Relaxed point defects in Y2TiO5 (Pnma)

Each is one defect in a periodic cell, named by the atoms that it adds and removes. Nearby atoms may have rearranged, and its site needn't be the most stable one. Unless it was free, the lattice is the bulk crystal's, which may come from another functional.

Ti in place of one O atom (O59Ti13Y24, charge -1, atomic moments summing to 0.7 μB), loosely relaxed in r2SCAN:
96
Lattice="10.3399 0 0 0 11.0615 0 0 0 11.2424" pbc="T T T"
O 2.319 4.631 0.531
Ti 1.341 10.177 0.519
Y 3.752 6.461 0.627
O 2.343 8.358 0.562
Y 3.828 2.854 0.657
Y 4.231 10.104 1.048
O 5.146 1.073 1.16
O 5.12 4.631 1.178
O 5.228 8.091 1.175
O 7.989 8.299 1.248
Ti 8.581 10.158 1.188
O 7.934 0.937 1.251
Ti 8.56 2.782 1.319
O 7.912 4.62 1.293
Ti 8.583 6.463 1.322
O 10.287 2.811 1.793
O 10.32 6.452 1.764
O 10.315 10.099 1.995
O 2.438 10.23 2.388
Y 1.227 4.616 2.523
O 2.563 2.746 2.556
O 2.579 6.441 2.605
Y 1.129 1.03 2.716
Y 1.21 8.237 2.684
O 7.724 2.775 3.024
O 7.749 6.457 3.026
Y 6.451 0.905 3.085
Y 6.386 4.624 3.101
Y 6.473 8.324 3.084
O 7.79 10.154 3.064
O 5.01 10.139 3.357
O 5.137 2.768 3.869
O 5.163 6.456 3.916
Ti 3.303 10.167 4.238
O 2.72 0.952 4.347
Ti 3.405 2.773 4.297
O 2.763 4.602 4.321
Ti 3.425 6.451 4.307
O 2.777 8.29 4.324
O 10.291 4.616 4.439
O 10.227 0.985 4.547
O 10.274 8.228 4.519
Y 8.922 2.795 5.003
Y 8.942 6.44 5.005
Y 8.959 10.136 4.971
O 7.463 0.921 5.122
O 7.482 4.617 5.113
O 7.482 8.308 5.124
O 2.873 2.774 6.123
O 2.859 6.448 6.128
O 2.881 10.147 6.116
Y 1.419 0.922 6.319
Y 1.416 4.607 6.263
Y 1.435 8.311 6.304
O 0.052 2.827 6.798
O 0.065 6.407 6.806
O 0.087 10.134 6.804
Ti 6.952 0.916 6.949
O 7.563 2.779 6.902
Ti 6.926 4.622 6.935
O 7.577 6.455 6.898
Ti 6.949 8.304 6.949
O 7.613 10.143 6.916
O 5.191 4.62 7.313
O 5.229 0.9 7.386
O 5.223 8.316 7.382
Y 3.981 2.764 8.146
O 2.696 0.942 8.196
O 2.632 4.573 8.237
Y 3.946 6.457 8.154
O 2.664 8.311 8.222
Y 3.928 10.146 8.203
O 7.786 0.943 8.635
O 7.762 4.624 8.637
O 7.796 8.28 8.63
Y 9.107 2.801 8.689
Y 9.136 6.437 8.698
Y 9.159 10.138 8.724
O 10.332 1.016 9.295
O 10.335 8.215 9.38
O 0.044 4.608 9.525
Ti 1.691 1.015 9.861
Ti 1.784 4.618 9.941
Ti 1.717 8.29 9.925
O 2.142 10.194 9.912
O 5.25 2.813 10.035
O 2.428 6.429 9.965
O 5.236 6.43 10.027
O 2.451 2.761 10.069
O 5.162 10.126 10.16
Y 6.578 0.957 10.557
Y 6.588 4.628 10.596
Y 6.595 8.26 10.56
O 7.923 10.146 10.644
O 8.027 2.79 10.732
O 8.033 6.438 10.735

Ti in place of one Y atom (O60Ti13Y23, charge +1), loosely relaxed in r2SCAN:
96
Lattice="10.3399 0 0 0 11.0615 0 0 0 11.2424" pbc="T T T"
O 2.331 0.921 0.465
O 2.3 4.612 0.478
O 2.299 8.292 0.477
Y 3.762 2.765 0.615
Y 3.758 6.452 0.629
Y 3.762 10.139 0.614
O 5.103 0.92 1.185
O 5.102 4.608 1.181
O 5.101 8.296 1.18
O 7.9 0.92 1.309
Ti 8.535 2.761 1.347
O 7.903 4.602 1.315
O 7.901 8.302 1.316
Ti 8.535 10.142 1.347
Ti 8.533 6.452 1.355
O 10.265 2.756 1.787
O 10.266 6.453 1.793
O 10.265 10.147 1.787
Y 1.228 0.921 2.452
Y 1.2 4.602 2.514
Y 1.199 8.303 2.515
O 2.537 2.76 2.575
O 2.526 6.453 2.594
O 2.538 10.144 2.574
O 7.67 6.452 3.047
Y 6.34 0.92 3.118
O 7.683 2.759 3.051
Y 6.345 4.602 3.121
Y 6.345 8.302 3.12
O 7.683 10.144 3.052
O 5.09 2.732 3.924
O 5.111 6.452 3.899
O 5.089 10.171 3.925
Ti 3.343 2.739 4.299
O 2.76 4.598 4.34
Ti 3.378 6.452 4.283
O 2.761 8.307 4.341
Ti 3.342 10.166 4.298
O 2.614 0.922 4.351
O 0.062 0.92 4.539
O 10.3 4.568 4.487
O 10.3 8.334 4.489
Y 8.931 2.767 4.963
Y 8.941 6.451 4.984
Y 8.931 10.137 4.961
O 7.536 0.921 5.121
O 7.515 4.597 5.133
O 7.516 8.307 5.133
Ti 1.218 0.917 6.099
O 2.744 2.68 6.097
O 2.814 6.451 6.11
O 2.737 10.225 6.098
Y 1.442 4.602 6.257
Y 1.443 8.297 6.257
O 0.188 2.395 6.758
O 0.055 6.451 6.799
O 0.184 10.506 6.762
O 7.703 2.759 6.92
O 7.585 6.451 6.926
O 7.703 10.146 6.92
Ti 7.002 0.922 6.951
Ti 6.978 4.597 6.96
Ti 6.978 8.307 6.959
O 5.257 0.921 7.322
O 5.237 4.573 7.326
O 5.237 8.332 7.325
O 2.566 0.921 8.15
Y 3.936 2.722 8.092
Y 4.008 6.452 8.121
Y 3.935 10.183 8.093
O 2.675 4.604 8.18
O 2.675 8.3 8.18
O 7.794 0.921 8.675
O 7.818 4.595 8.663
Y 9.138 6.451 8.73
O 7.82 8.308 8.661
Y 9.146 2.729 8.774
Y 9.144 10.175 8.779
O 0.08 4.581 9.418
O 0.08 8.322 9.416
O 0.016 0.922 9.611
Ti 1.778 0.923 9.862
O 2.424 2.767 9.917
Ti 1.807 4.603 9.879
O 2.438 6.452 9.911
Ti 1.806 8.3 9.878
O 2.421 10.138 9.917
O 5.22 2.758 10.045
O 5.219 10.145 10.044
O 5.234 6.452 10.051
Y 6.548 0.92 10.603
Y 6.571 4.607 10.602
Y 6.572 8.296 10.601
O 8.024 2.764 10.753
O 8.028 6.452 10.762
O 8.022 10.139 10.754

Ti in place of one Y atom (O60Ti13Y23, charge +2, atomic moments summing to 0.9 μB), loosely relaxed in r2SCAN:
96
Lattice="10.3399 0 0 0 11.0615 0 0 0 11.2424" pbc="T T T"
O 2.312 0.922 0.481
O 2.299 4.6 0.466
O 2.293 8.304 0.467
Y 3.766 2.762 0.599
Y 3.756 6.454 0.614
Y 3.76 10.138 0.6
O 5.094 0.918 1.191
O 5.101 4.61 1.17
O 5.103 8.297 1.172
O 7.898 0.919 1.317
O 7.927 4.604 1.314
Ti 8.552 6.455 1.344
O 7.922 8.301 1.313
Ti 8.542 2.757 1.352
Ti 8.54 10.148 1.354
O 10.28 2.742 1.79
O 10.289 6.458 1.781
O 10.277 10.161 1.8
Y 1.201 0.923 2.465
Y 1.188 4.608 2.504
Y 1.194 8.296 2.504
O 2.549 2.751 2.587
O 2.535 6.446 2.594
O 2.553 10.155 2.587
O 7.706 6.453 3.043
Y 6.345 0.922 3.123
O 7.713 2.753 3.058
Y 6.382 4.614 3.103
Y 6.377 8.289 3.106
O 7.71 10.149 3.06
O 5.156 2.81 3.922
O 5.131 6.449 3.889
O 5.153 10.094 3.929
O 2.982 0.919 4.182
Ti 3.412 2.823 4.263
Ti 3.399 6.45 4.279
O 2.765 8.285 4.346
Ti 3.409 10.082 4.272
O 2.762 4.614 4.355
O 10.305 4.565 4.485
O 10.309 8.34 4.488
O 0.224 0.919 4.635
Y 8.939 2.768 4.974
Y 8.921 6.454 4.994
Y 8.939 10.132 4.973
O 7.571 0.92 5.121
O 7.53 4.595 5.135
O 7.529 8.309 5.136
O 2.705 2.55 5.996
O 2.687 10.34 6.006
O 2.811 6.455 6.106
Y 1.433 8.283 6.245
Y 1.426 4.615 6.252
Ti 1.155 0.92 6.37
O 0.059 6.442 6.789
O 0.148 2.444 6.86
O 7.679 2.757 6.916
O 7.557 6.452 6.923
O 7.679 10.148 6.918
O 0.14 10.488 6.868
Ti 6.989 0.921 6.952
Ti 6.958 4.592 6.953
Ti 6.956 8.312 6.953
O 5.232 0.919 7.315
O 5.208 4.551 7.303
O 5.208 8.352 7.303
O 2.436 0.923 8.078
Y 3.934 2.711 8.091
Y 3.998 6.45 8.109
Y 3.93 10.191 8.09
O 2.658 4.577 8.155
O 2.656 8.321 8.155
O 7.771 0.922 8.676
O 7.798 4.601 8.658
Y 9.119 6.453 8.731
O 7.795 8.305 8.658
Y 9.108 2.741 8.802
Y 9.105 10.163 8.807
O 0.067 4.586 9.435
O 0.066 8.318 9.431
O 10.319 0.924 9.672
Ti 1.735 0.922 9.899
O 2.418 2.74 9.901
Ti 1.796 4.597 9.87
O 2.415 6.451 9.888
Ti 1.796 8.305 9.87
O 2.414 10.163 9.9
O 5.194 2.748 10.024
O 5.22 6.449 10.041
O 5.195 10.158 10.024
Y 6.543 0.925 10.617
Y 6.562 4.607 10.605
Y 6.558 8.293 10.603
O 7.991 2.766 10.769
O 8.013 6.452 10.76
O 7.989 10.139 10.769
